Relaxed structures from a DFT study of one Sn atom on free-standing monolayer 1H-WS2 with O in place of one S of the upper face

They can include metastable forms and reference structures, such as a clean host or a free molecule. Learned potentials proposed many of the starting structures, and made any amorphous part.

A slab (OS53SnW27), relaxed in r2SCAN+rVV10:
82
Lattice="14.2655 8.2362 0 -14.2655 8.2362 0 0 0 17" pbc="T T F"
S -0.001 0.01 5.979
S -4.761 2.758 6.125
S -1.596 2.753 6.081
S 1.594 2.753 6.081
S 4.759 2.758 6.125
S -9.512 5.502 6.12
S -6.343 5.504 6.133
S -3.175 5.499 6.128
S -0.001 5.501 6.119
S 3.173 5.499 6.128
S 6.341 5.504 6.133
S 9.51 5.502 6.12
S -4.756 8.247 6.139
S -1.587 8.244 6.133
S 1.585 8.244 6.133
S 4.754 8.247 6.138
S -11.094 8.256 6.082
S -7.927 8.251 6.129
S 7.925 8.251 6.129
S 11.092 8.256 6.081
S -6.338 10.992 6.133
S -3.167 10.991 6.129
S -0.001 10.987 6.126
S 3.165 10.991 6.129
S 6.335 10.992 6.133
S -1.578 13.73 6.084
S 1.576 13.73 6.084
W -1.547 0.903 7.6
W 1.545 0.903 7.6
W -0.001 14.699 7.603
W -0.001 3.642 7.659
W -6.344 3.672 7.694
W -3.159 3.657 7.677
W 3.157 3.657 7.677
W 6.342 3.672 7.694
W -11.122 6.431 7.66
W -7.934 6.422 7.691
W -4.757 6.413 7.698
W -1.587 6.407 7.69
W 1.585 6.407 7.69
W 4.755 6.413 7.698
W 7.932 6.422 7.69
W 11.12 6.431 7.66
W -9.53 9.159 7.678
W -6.345 9.164 7.698
W -3.167 9.164 7.698
W -0.001 9.159 7.694
W 3.165 9.164 7.698
W 6.343 9.164 7.698
W 9.528 9.159 7.678
W -4.748 11.911 7.691
W -1.579 11.924 7.679
W 1.577 11.924 7.679
W 4.746 11.911 7.691
O -0.001 0.013 8.734
S -4.743 2.748 9.246
S -1.552 2.685 9.223
S 1.55 2.686 9.223
S 4.741 2.748 9.246
S -9.539 5.518 9.242
S -0.001 5.469 9.241
S 9.537 5.518 9.242
S -11.175 8.253 9.224
S 11.173 8.253 9.224
S -0.001 11.007 9.248
S -1.542 13.802 9.225
S 1.54 13.802 9.225
S -6.349 5.502 9.257
S -3.165 5.481 9.253
S 3.163 5.481 9.252
S 6.347 5.503 9.257
S -4.756 8.247 9.261
S -1.583 8.239 9.258
S 1.581 8.239 9.258
S 4.754 8.247 9.261
S -7.947 8.251 9.253
S 7.945 8.251 9.253
S -6.337 10.998 9.258
S -3.157 11.008 9.254
S 3.155 11.008 9.254
S 6.335 10.998 9.258
Sn 0 0.022 11.021

A slab (OS53SnW27), relaxed in r2SCAN+rVV10:
82
Lattice="14.2655 8.2362 0 -14.2655 8.2362 0 0 0 17" pbc="T T F"
S -0.001 16.45 5.579
S -1.603 2.712 5.71
S 1.6 2.712 5.71
S -11.095 8.225 5.721
S 11.093 8.225 5.721
S -4.76 13.703 5.75
S -1.575 13.698 5.722
S 1.573 13.698 5.722
S 4.757 13.703 5.75
S -6.343 5.471 5.767
S -3.18 5.465 5.751
S -0.001 5.473 5.752
S 3.178 5.465 5.751
S 6.341 5.471 5.767
S -7.929 8.218 5.763
S -4.757 8.215 5.772
S -1.59 8.222 5.756
S 1.588 8.221 5.757
S 4.755 8.215 5.772
S 7.927 8.218 5.763
S -9.507 10.963 5.757
S -6.341 10.96 5.767
S -3.169 10.962 5.763
S -0.001 10.954 5.758
S 3.167 10.962 5.763
S 6.338 10.959 5.767
S 9.504 10.963 5.757
W -12.742 9.095 7.232
W 12.74 9.095 7.232
W -0.001 14.692 7.235
W -3.158 3.626 7.309
W -0.001 3.598 7.271
W 3.156 3.626 7.309
W -7.935 6.388 7.324
W -4.755 6.379 7.329
W -1.603 6.387 7.309
W 1.601 6.387 7.309
W 4.752 6.379 7.329
W 7.933 6.388 7.324
W -9.529 9.131 7.313
W -6.347 9.131 7.332
W -3.167 9.134 7.33
W -0.001 9.124 7.325
W 3.165 9.134 7.33
W 6.344 9.131 7.332
W 9.527 9.131 7.313
W -7.927 11.876 7.328
W -4.751 11.881 7.324
W -1.577 11.889 7.314
W 1.575 11.889 7.314
W 4.749 11.881 7.324
W 7.924 11.876 7.328
W -3.154 14.629 7.288
W 3.152 14.629 7.288
O -0.001 16.452 8.314
S -1.55 2.658 8.844
S 1.548 2.658 8.844
S -11.172 8.22 8.844
S 11.169 8.22 8.844
S -1.544 13.766 8.846
S 1.542 13.766 8.846
S -0.001 5.439 8.853
S -6.347 5.471 8.891
S -3.16 5.452 8.886
S 3.157 5.452 8.886
S 6.345 5.471 8.891
S -7.948 8.218 8.887
S -4.756 8.214 8.893
S -1.585 8.205 8.89
S 1.583 8.205 8.89
S 4.754 8.214 8.893
S 7.946 8.218 8.887
S -9.529 10.955 8.88
S -6.339 10.965 8.892
S -3.159 10.977 8.887
S -0.001 10.97 8.881
S 3.156 10.977 8.887
S 6.336 10.965 8.892
S 9.526 10.955 8.88
S -4.729 13.721 8.875
S 4.727 13.721 8.875
Sn -0.004 5.389 11.421

A slab (OS53SnW27), relaxed in r2SCAN+rVV10:
82
Lattice="14.2655 8.2362 0 -14.2655 8.2362 0 0 0 17" pbc="T T F"
S 0.023 16.456 5.592
S -1.578 2.732 5.743
S 1.621 2.728 5.731
S -11.078 8.239 5.742
S 11.108 8.234 5.729
S -1.557 13.708 5.739
S 1.594 13.707 5.74
S -9.49 5.479 5.768
S -6.323 5.483 5.786
S -3.157 5.487 5.771
S 0.02 5.492 5.758
S 3.191 5.478 5.782
S 6.358 5.483 5.787
S -7.91 8.23 5.782
S -4.739 8.229 5.791
S -1.568 8.225 5.787
S 1.606 8.227 5.787
S 4.774 8.226 5.792
S 7.945 8.229 5.783
S -9.486 10.975 5.777
S -6.322 10.971 5.788
S -3.149 10.97 5.782
S 0.018 10.965 5.776
S 3.185 10.971 5.783
S 6.355 10.971 5.787
S 9.516 10.973 5.765
S -4.742 13.713 5.768
W 12.757 9.086 7.238
W -3.164 3.647 7.317
W 0.035 3.642 7.294
W 3.18 3.632 7.332
W -11.095 6.405 7.307
W -7.917 6.399 7.343
W -4.735 6.394 7.348
W -1.566 6.382 7.339
W 1.6 6.389 7.341
W 7.952 6.398 7.343
W -12.729 9.108 7.251
W -9.51 9.143 7.334
W 0.019 9.141 7.348
W 9.552 9.146 7.329
W -7.908 11.887 7.349
W -4.731 11.891 7.343
W -1.557 11.899 7.333
W 1.593 11.9 7.334
W 4.766 11.893 7.344
W 7.944 11.884 7.346
W -3.136 14.643 7.304
W 0.02 14.701 7.252
W 4.772 6.393 7.352
W -6.328 9.142 7.352
W -3.151 9.144 7.351
W 3.187 9.144 7.352
W 6.362 9.142 7.352
O 0.014 16.458 8.332
S -1.538 2.671 8.845
S -4.72 2.73 8.902
S 1.565 2.67 8.865
S 0.018 5.446 8.893
S -9.52 5.497 8.894
S -6.328 5.482 8.908
S -3.145 5.458 8.904
S 3.179 5.461 8.905
S 6.365 5.483 8.911
S -11.156 8.234 8.862
S -7.93 8.228 8.907
S -4.738 8.226 8.914
S -1.565 8.216 8.908
S 1.601 8.22 8.911
S 4.774 8.226 8.915
S 7.969 8.231 8.904
S 11.195 8.233 8.864
S -9.506 10.964 8.903
S -6.318 10.976 8.911
S -3.139 10.988 8.907
S 0.017 10.985 8.903
S 3.175 10.988 8.907
S 6.355 10.977 8.911
S -4.709 13.733 8.893
S -1.526 13.778 8.862
S 1.561 13.778 8.864
Sn -1.532 2.615 11.408

A slab (OS53SnW27), relaxed in r2SCAN+rVV10:
82
Lattice="14.2655 8.2362 0 -14.2655 8.2362 0 0 0 17" pbc="T T F"
Sn 11.013 8.232 5.637
S 0.015 16.462 8.048
S -1.579 2.723 8.186
S 1.613 2.726 8.188
S -6.324 5.479 8.232
S -3.155 5.47 8.229
S 0.017 5.481 8.214
S 3.19 5.475 8.227
S 6.361 5.482 8.234
S -11.078 8.236 8.186
S -7.91 8.226 8.227
S -4.738 8.222 8.236
S -1.571 8.222 8.231
S 1.603 8.223 8.231
S 4.772 8.224 8.237
S 7.946 8.229 8.228
S 11.111 8.236 8.208
S -9.488 10.972 8.221
S -6.322 10.968 8.232
S -3.15 10.969 8.229
S 0.016 10.963 8.222
S 3.183 10.969 8.227
S 6.356 10.967 8.234
S 9.52 10.967 8.222
S -4.738 13.714 8.214
S -1.562 13.709 8.187
S 1.588 13.709 8.188
S 4.774 13.712 8.213
W -1.489 0.878 9.712
W -12.723 9.101 9.702
W 0.013 14.702 9.703
W -6.322 3.648 9.795
W -3.147 3.626 9.781
W 0.015 3.628 9.754
W 3.181 3.633 9.779
W -7.917 6.396 9.788
W -4.737 6.389 9.796
W -1.566 6.384 9.788
W 1.601 6.384 9.788
W 4.77 6.39 9.797
W 7.955 6.399 9.792
W -9.51 9.141 9.778
W -6.327 9.138 9.796
W -3.151 9.14 9.797
W 0.016 9.138 9.793
W 3.184 9.143 9.796
W 6.36 9.137 9.799
W 9.525 9.15 9.793
W -7.908 11.883 9.793
W -4.734 11.89 9.79
W -1.557 11.899 9.78
W 1.591 11.898 9.778
W 4.764 11.89 9.789
W -3.137 14.618 9.768
W 3.17 14.64 9.752
O -14.24 8.221 10.791
S -1.534 2.672 11.32
S 1.571 2.666 11.31
S 0.018 5.448 11.339
S -11.15 8.228 11.311
S 11.185 8.23 11.306
S -9.506 10.962 11.348
S 0.017 10.982 11.348
S -4.717 13.724 11.35
S 4.744 13.73 11.339
S -1.522 13.771 11.32
S 1.56 13.776 11.309
S -4.729 2.732 11.359
S -6.331 5.481 11.356
S -3.145 5.457 11.35
S 3.179 5.459 11.352
S 6.363 5.479 11.355
S -7.93 8.226 11.35
S -4.739 8.222 11.359
S -1.566 8.216 11.356
S 1.599 8.217 11.355
S 4.769 8.223 11.36
S 7.955 8.224 11.363
S -6.32 10.971 11.356
S -3.141 10.985 11.352
S 3.173 10.986 11.352
S 6.352 10.974 11.356

A slab (OS53SnW27), relaxed in r2SCAN+rVV10:
82
Lattice="14.2655 8.2362 0 -14.2655 8.2362 0 0 0 17" pbc="T T F"
Sn 0.001 0.022 5.574
S -0.002 0.021 8.126
S -4.762 2.77 8.291
S -1.599 2.757 8.256
S 1.597 2.757 8.255
S 4.76 2.771 8.291
S -9.513 5.514 8.284
S -6.343 5.514 8.299
S -3.173 5.509 8.295
S -0.001 5.511 8.284
S 3.171 5.509 8.295
S 6.34 5.514 8.299
S 9.51 5.513 8.284
S -11.1 8.274 8.255
S -7.928 8.262 8.295
S -4.756 8.258 8.304
S -1.587 8.257 8.299
S 1.585 8.257 8.299
S 4.754 8.258 8.304
S 7.926 8.262 8.295
S 11.097 8.274 8.257
S -6.339 11.003 8.299
S -3.167 11.003 8.295
S -0.001 10.997 8.291
S 3.165 11.003 8.296
S 6.337 11.003 8.299
S -1.572 13.742 8.256
S 1.569 13.743 8.256
W -1.542 0.912 9.784
W 1.539 0.912 9.784
W -3.164 3.668 9.848
W -0.001 3.656 9.824
W 3.161 3.668 9.848
W -11.119 6.441 9.824
W 11.116 6.44 9.825
W -9.528 9.174 9.848
W 9.525 9.174 9.849
W -1.578 11.932 9.849
W 1.575 11.932 9.849
W -0.001 14.715 9.784
W -6.343 3.683 9.861
W 6.34 3.683 9.861
W -7.935 6.431 9.856
W -4.755 6.424 9.864
W -1.585 6.419 9.856
W 1.583 6.419 9.856
W 4.753 6.424 9.864
W 7.932 6.432 9.856
W -6.345 9.174 9.863
W -3.168 9.176 9.864
W -0.001 9.172 9.861
W 3.166 9.176 9.864
W 6.343 9.175 9.864
W -4.749 11.923 9.856
W 4.747 11.924 9.856
O -0.001 0.022 10.834
S -1.557 2.708 11.389
S 1.555 2.708 11.389
S -4.745 2.761 11.416
S 4.742 2.761 11.416
S -9.539 5.529 11.406
S -6.348 5.514 11.423
S -3.164 5.495 11.419
S -0.001 5.481 11.406
S 3.162 5.495 11.419
S 6.346 5.514 11.424
S 9.537 5.528 11.407
S -11.163 8.263 11.389
S -7.946 8.261 11.419
S -4.756 8.258 11.426
S -1.584 8.251 11.424
S 1.582 8.251 11.423
S 4.754 8.258 11.426
S 7.943 8.261 11.42
S 11.16 8.263 11.389
S -6.337 11.008 11.423
S -3.159 11.018 11.42
S -0.001 11.016 11.417
S 3.157 11.019 11.42
S 6.334 11.009 11.424
S -1.55 13.804 11.389
S 1.547 13.804 11.389

A slab (OS53SnW27), relaxed in r2SCAN+rVV10:
82
Lattice="14.2655 8.2362 0 -14.2655 8.2362 0 0 0 17" pbc="T T F"
S 13.798 7.966 6.678
S -1.609 2.734 7.031
S 9.387 5.419 7.044
S 3.172 5.78 7.007
S -7.673 8.093 7.007
S 10.865 8.162 6.963
S -1.765 13.564 6.964
S 1.563 13.711 7.031
S 1.671 3.02 7.054
S -6.267 5.415 7.08
S -9.453 5.46 7.074
S -3.144 5.458 7.081
S 6.281 5.478 7.093
S 0.003 5.556 7.075
S -10.815 8.173 7.054
S -4.683 8.174 7.087
S -1.579 8.233 7.078
S 7.83 8.212 7.064
S 1.556 8.337 7.08
S 4.738 8.329 7.087
S -6.381 10.936 7.093
S -3.238 10.91 7.064
S 9.493 10.943 7.06
S -0.042 10.985 7.061
S 3.155 11.02 7.081
S 6.341 10.987 7.077
S 4.691 2.708 7.158
Sn 0.852 0.491 8.464
W 12.428 9.035 8.494
W -0.227 14.481 8.494
W -3.165 3.603 8.619
W -0.045 3.722 8.617
W 10.979 6.339 8.564
W -1.575 6.414 8.647
W 7.857 6.387 8.637
W 9.421 9.099 8.614
W -0.03 9.193 8.648
W -4.806 11.847 8.637
W -1.675 11.845 8.614
W 7.946 11.849 8.647
W 1.538 11.929 8.62
W 4.767 11.901 8.647
W 3.201 14.572 8.617
W 2.952 1.704 8.658
W 6.325 3.652 8.664
W 3.168 4.151 8.664
W -7.814 6.327 8.656
W -4.706 6.348 8.658
W 1.573 6.541 8.657
W 4.751 6.525 8.666
W -9.087 8.904 8.664
W -6.239 9.087 8.665
W -3.152 9.115 8.654
W 3.144 9.222 8.658
W 6.318 9.185 8.654
O 13.754 7.941 9.707
S -1.576 2.621 10.123
S 1.482 13.797 10.123
S 4.692 2.708 10.176
S 1.633 2.989 10.22
S -6.266 5.403 10.231
S -3.13 5.423 10.206
S -0.006 5.523 10.206
S 6.308 5.49 10.222
S 9.45 5.455 10.18
S -10.861 8.156 10.22
S -4.672 8.174 10.235
S -1.574 8.233 10.225
S 7.874 8.214 10.211
S 10.989 8.155 10.155
S 1.547 8.344 10.231
S 4.743 8.339 10.236
S -3.215 10.948 10.211
S 9.524 10.919 10.194
S -6.357 10.953 10.222
S -0.047 11.024 10.194
S 3.132 11.05 10.206
S 6.343 10.993 10.225
S -1.709 13.675 10.155
S 4.78 13.705 10.206
S 3.164 5.779 10.322
S -7.679 8.086 10.322

A slab (OS53SnW27), relaxed in r2SCAN+rVV10:
82
Lattice="14.2655 8.2362 0 -14.2655 8.2362 0 0 0 17" pbc="T T F"
S 1.594 3.283 6.725
S -1.874 13.542 6.717
S -0.176 16.284 6.686
S -9.259 5.359 6.835
S -1.553 2.747 6.936
S -4.702 2.752 6.934
S -6.238 5.472 6.939
S -3.134 5.505 6.944
S 6.301 5.521 6.928
S 9.378 5.458 6.879
S -0.029 5.691 6.918
S 3.205 5.691 6.926
S -10.899 8.059 6.877
S -7.886 8.215 6.944
S -4.77 8.218 6.94
S 7.933 8.241 6.916
S 11.044 8.233 6.868
S -1.613 8.305 6.924
S 1.59 8.34 6.925
S 4.782 8.323 6.927
S -3.274 10.924 6.899
S -6.398 10.965 6.935
S -0.016 11.005 6.89
S 3.197 11.024 6.913
S 6.434 10.957 6.926
S 1.585 13.781 6.881
S 4.732 2.78 6.959
W -12.739 7.581 8.343
W -0.45 14.415 8.31
W 10.978 6.35 8.412
W 12.67 9.06 8.398
W -1.687 11.85 8.439
W 1.572 11.928 8.445
Sn 1.582 1.774 8.547
W -6.269 3.649 8.508
W -3.118 3.656 8.501
W 6.311 3.691 8.503
W -0.053 3.918 8.498
W 3.236 3.921 8.513
W -10.703 6.178 8.462
W -7.817 6.353 8.507
W -4.706 6.402 8.518
W 7.886 6.416 8.483
W -1.598 6.512 8.506
W 4.777 6.526 8.504
W 1.587 6.55 8.502
W -6.341 9.136 8.511
W 9.526 9.139 8.478
W -9.45 9.16 8.499
W -3.213 9.157 8.499
W -0.018 9.225 8.483
W 3.187 9.232 8.492
W 6.39 9.166 8.499
W -4.82 11.886 8.476
W 4.853 11.856 8.491
O -0.235 16.151 9.44
S 1.523 13.865 9.906
S -1.519 2.664 10.002
S 9.442 5.482 10.034
S -11.004 8.061 10.026
S 11.125 8.187 10
S -3.238 10.974 10.049
S -0.022 11.056 10.019
S 3.162 11.054 10.039
S -4.69 2.722 10.06
S 4.741 2.777 10.055
S -9.303 5.37 10.144
S -6.247 5.466 10.088
S -3.122 5.492 10.077
S 6.322 5.53 10.067
S -0.028 5.689 10.087
S 3.207 5.703 10.088
S -7.904 8.216 10.074
S -4.759 8.232 10.083
S 7.959 8.234 10.061
S -1.601 8.325 10.07
S 4.778 8.333 10.073
S 1.583 8.359 10.063
S -6.375 10.987 10.061
S 6.421 10.958 10.075
S -1.781 13.646 10.052
S 1.594 3.3 10.314

A slab (OS53SnW27), relaxed in r2SCAN+rVV10:
82
Lattice="14.2655 8.2362 0 -14.2655 8.2362 0 0 0 17" pbc="T T F"
S 11.119 7.61 6.221
S -14.128 8.243 7.126
S -4.879 13.643 7.111
S -1.44 13.673 7.099
S 1.661 13.702 7.132
S 4.75 2.756 7.219
S -9.456 5.479 7.178
S -6.306 5.487 7.227
S 6.301 5.497 7.206
S -11.01 8.249 7.165
S -7.889 8.235 7.194
S -4.732 8.227 7.218
S -1.573 8.214 7.238
S 1.583 8.228 7.224
S 4.731 8.229 7.225
S -6.36 10.956 7.177
S -3.16 10.963 7.166
S 0.027 10.955 7.178
S 3.196 10.967 7.189
S 6.355 10.974 7.241
S -4.687 2.733 7.254
S 1.587 2.757 7.3
S -1.603 2.871 7.308
S -3.16 5.49 7.297
S 0.007 5.488 7.293
S 3.158 5.483 7.251
S 7.877 8.282 7.258
W 11.514 9.059 7.842
W -3.193 14.587 8.491
W -11.041 6.405 8.723
W 7.899 6.407 8.747
W -4.766 11.876 8.717
W -1.561 11.912 8.706
W 1.616 11.9 8.731
W 0.105 14.639 8.658
W -6.34 3.686 8.817
W 3.195 3.656 8.824
W -7.903 6.414 8.764
W -4.752 6.43 8.815
W -1.575 6.425 8.848
W 1.596 6.433 8.823
W 4.74 6.408 8.798
W -12.545 9.092 8.757
W -9.46 9.145 8.768
W 6.271 9.144 8.821
W -6.323 9.156 8.765
W -3.156 9.17 8.772
W 0.009 9.164 8.779
W 3.158 9.159 8.781
W -7.918 11.891 8.761
W 4.761 11.903 8.764
W -3.206 3.732 8.92
W 0.063 3.739 8.929
W 9.24 9.262 8.948
Sn -0.941 1.179 9.644
S 10.988 8.172 10.042
O 0.389 16.225 10.021
S -4.695 13.744 10.21
S -1.566 13.834 10.165
S -9.497 5.497 10.317
S 6.351 5.472 10.327
S -11.008 8.193 10.334
S -7.89 8.238 10.335
S -4.744 8.282 10.349
S -9.461 10.969 10.348
S -6.318 10.993 10.316
S -3.152 11.034 10.294
S 0.004 11.031 10.299
S 3.166 11.004 10.325
S 1.622 13.732 10.273
S 1.679 2.688 10.417
S -6.362 5.52 10.364
S 3.186 5.495 10.381
S -3.195 5.592 10.434
S 0.051 5.592 10.438
S 7.774 8.149 10.447
S 4.696 8.233 10.373
S -1.578 8.293 10.364
S 1.584 8.281 10.362
S 6.303 11 10.359
S -4.84 2.827 10.481
S -1.597 3.15 10.779

A slab (OS53SnW27), relaxed in r2SCAN+rVV10:
82
Lattice="14.2655 8.2362 0 -14.2655 8.2362 0 0 0 17" pbc="T T F"
S 14.192 8.197 6.233
S -1.612 13.671 6.341
S -9.499 5.484 6.434
S -11.075 8.237 6.427
S 4.754 8.235 6.442
S 7.924 8.236 6.435
S 11.073 8.251 6.389
S -3.194 10.942 6.421
S -0.005 10.943 6.409
S 3.176 10.967 6.425
S 6.354 10.984 6.447
S -4.785 13.701 6.403
S 1.592 13.69 6.362
S -4.73 2.756 6.474
S -1.533 2.763 6.518
S 4.708 2.758 6.525
S -6.337 5.488 6.477
S -3.164 5.457 6.499
S 3.155 5.459 6.516
S 6.326 5.466 6.453
S -7.954 8.244 6.488
S -4.773 8.208 6.475
S -1.594 8.2 6.462
S 1.581 8.206 6.459
S -6.373 10.955 6.463
S 1.585 2.738 6.594
S 0.008 5.43 6.551
W -0.029 14.635 7.844
W -12.803 9.005 7.878
W 12.704 9.072 7.926
W -3.173 14.626 7.929
W -7.94 6.396 8.029
W -4.756 6.387 8.05
W 4.769 6.423 8.019
W 7.927 6.398 7.991
W -6.352 9.138 8.039
W -3.179 9.14 8.016
W -0.005 9.143 8.006
W 9.518 9.138 8
W 3.166 9.154 8.005
W 6.345 9.152 8.003
W -7.93 11.891 8.046
W -4.761 11.884 7.99
W -1.595 11.879 7.955
W 1.57 11.89 7.963
W 4.75 11.893 7.999
W 7.929 11.888 8.029
W 3.151 14.626 7.968
W -3.151 3.633 8.066
W -1.596 6.399 8.056
W 1.586 6.418 8.069
W -9.543 9.161 8.058
W 0.052 3.647 8.186
W 3.166 3.683 8.152
O -0.077 16.349 8.987
S -11.187 8.212 9.55
S 11.136 8.188 9.52
S -0.012 10.995 9.536
S -4.731 13.726 9.531
S -1.564 13.749 9.476
S 1.517 13.754 9.492
S -1.563 2.605 9.622
S -6.356 5.477 9.6
S -3.173 5.469 9.625
S 6.36 5.504 9.582
S 3.223 5.585 9.626
S -7.946 8.223 9.601
S -4.755 8.231 9.598
S 7.935 8.223 9.561
S -1.59 8.254 9.589
S 1.583 8.273 9.593
S 4.762 8.26 9.573
S 9.507 10.948 9.593
S -9.484 10.977 9.647
S -6.324 10.981 9.587
S -3.164 10.992 9.551
S 3.148 10.997 9.552
S 6.329 10.976 9.573
S 4.716 13.719 9.564
S -0.023 5.554 9.653
S 1.675 3.337 10.121
Sn 0.942 1.051 10.767

A slab (OS53SnW27), relaxed in r2SCAN+rVV10:
82
Lattice="14.2655 8.2362 0 -14.2655 8.2362 0 0 0 17" pbc="T T F"
Sn 1.635 2.8 5.638
S -0.014 16.443 8.047
S -1.609 2.713 8.187
S 1.581 2.711 8.207
S -6.357 5.464 8.231
S -3.188 5.458 8.229
S -0.017 5.461 8.214
S 3.157 5.455 8.228
S 6.323 5.463 8.233
S -11.115 8.221 8.185
S -7.947 8.212 8.228
S -4.773 8.207 8.235
S -1.603 8.206 8.232
S 1.57 8.202 8.234
S 4.739 8.207 8.236
S 7.911 8.21 8.226
S 11.082 8.222 8.187
S -0.016 10.945 8.221
S -9.524 10.959 8.222
S -6.356 10.952 8.231
S -3.183 10.952 8.226
S 3.15 10.951 8.226
S 6.323 10.952 8.231
S 9.49 10.956 8.221
S -4.775 13.697 8.212
S -1.591 13.69 8.185
S 1.558 13.691 8.187
S 4.741 13.696 8.213
W -12.757 9.066 9.711
W 12.729 9.089 9.702
W -0.019 14.683 9.701
W -3.179 3.614 9.78
W -0.034 3.622 9.767
W 3.165 3.627 9.793
W -7.95 6.379 9.787
W -4.771 6.374 9.796
W -1.598 6.369 9.79
W 1.567 6.362 9.792
W 4.736 6.375 9.798
W 7.918 6.38 9.788
W -9.549 9.127 9.78
W -6.361 9.123 9.796
W -3.185 9.125 9.795
W -0.017 9.122 9.793
W 3.152 9.125 9.796
W 6.329 9.123 9.795
W 9.511 9.124 9.778
W -7.942 11.866 9.795
W -4.765 11.874 9.787
W -1.591 11.881 9.777
W 1.559 11.88 9.778
W 4.732 11.872 9.787
W 7.909 11.868 9.792
W -3.169 14.622 9.751
W 3.138 14.624 9.754
O -0.023 16.437 10.79
S -1.576 2.647 11.32
S 1.538 2.65 11.306
S -0.019 5.438 11.349
S -11.181 8.208 11.319
S -7.964 8.21 11.35
S 11.153 8.212 11.308
S 9.505 10.945 11.347
S -3.174 10.969 11.35
S -0.016 10.966 11.347
S -4.744 13.713 11.338
S 4.712 13.712 11.338
S -1.562 13.757 11.31
S 1.527 13.758 11.309
S -3.179 5.442 11.351
S 3.148 5.45 11.362
S -6.364 5.463 11.355
S 6.331 5.463 11.356
S -4.772 8.207 11.358
S -1.601 8.203 11.356
S 1.566 8.201 11.355
S 4.74 8.209 11.359
S 7.931 8.21 11.351
S -9.532 10.944 11.358
S -6.351 10.957 11.355
S 3.141 10.969 11.351
S 6.32 10.957 11.354

A slab (OS53SnW27), relaxed in r2SCAN+rVV10:
82
Lattice="14.2655 8.2362 0 -14.2655 8.2362 0 0 0 17" pbc="T T F"
S -4.78 2.762 6.336
S -6.339 5.512 6.348
S 6.324 10.973 6.348
S -1.595 2.806 6.362
S 4.737 2.755 6.414
S -9.505 5.49 6.358
S -3.172 5.53 6.358
S 0.007 5.476 6.41
S 3.152 5.454 6.42
S 6.33 5.482 6.396
S -11.101 8.247 6.415
S 1.571 8.224 6.398
S 4.732 8.209 6.378
S 7.891 8.222 6.357
S 11.04 8.218 6.361
S -7.916 8.255 6.372
S -4.741 8.273 6.378
S -1.581 8.252 6.397
S -6.334 11.003 6.397
S -3.145 11.018 6.42
S -0.016 10.996 6.415
S 3.16 10.967 6.373
S -4.737 13.731 6.409
S 1.575 13.73 6.415
S -0.043 0.028 6.518
S 1.578 2.681 6.462
S -1.531 13.769 6.462
W -1.724 0.997 7.912
W -6.357 3.673 7.905
W -3.213 3.698 7.906
W -7.916 6.41 7.921
W -4.759 6.429 7.924
W -1.591 6.414 7.95
W 7.917 6.41 7.949
W 3.165 9.14 7.945
W 6.32 9.146 7.924
W -6.331 9.164 7.945
W 9.458 9.173 7.905
W 4.758 11.89 7.921
W -0.015 3.649 7.979
W 3.153 3.636 8.003
W 6.339 3.663 7.967
W -11.061 6.388 7.952
W 1.581 6.4 7.973
W 4.744 6.393 7.961
W 11.099 6.428 7.978
W -12.651 9.07 8.038
W -9.483 9.15 7.959
W -3.162 9.17 7.962
W -0.001 9.155 7.968
W -4.75 11.907 7.973
W -1.57 11.927 8.003
W 1.601 11.878 7.96
W 0.086 14.662 8.038
O -13.661 7.89 9.409
S -4.794 2.77 9.473
S -1.647 2.801 9.504
S -9.474 5.472 9.496
S -6.341 5.495 9.479
S -3.195 5.507 9.492
S -0.014 5.496 9.526
S 3.164 5.485 9.543
S 6.34 5.496 9.523
S 9.5 5.504 9.526
S -10.998 8.201 9.541
S -7.897 8.226 9.505
S -4.754 8.243 9.508
S -1.588 8.237 9.524
S 1.587 8.238 9.526
S 4.752 8.235 9.507
S 7.9 8.253 9.492
S 11.016 8.265 9.504
S -9.498 10.972 9.539
S -6.339 10.982 9.525
S -3.167 10.993 9.543
S 0.016 10.98 9.539
S 3.195 10.966 9.505
S 6.338 10.983 9.479
S 1.666 13.664 9.541
S 1.547 2.693 9.577
S -1.558 13.79 9.577
Sn -0.8 0.463 10.664
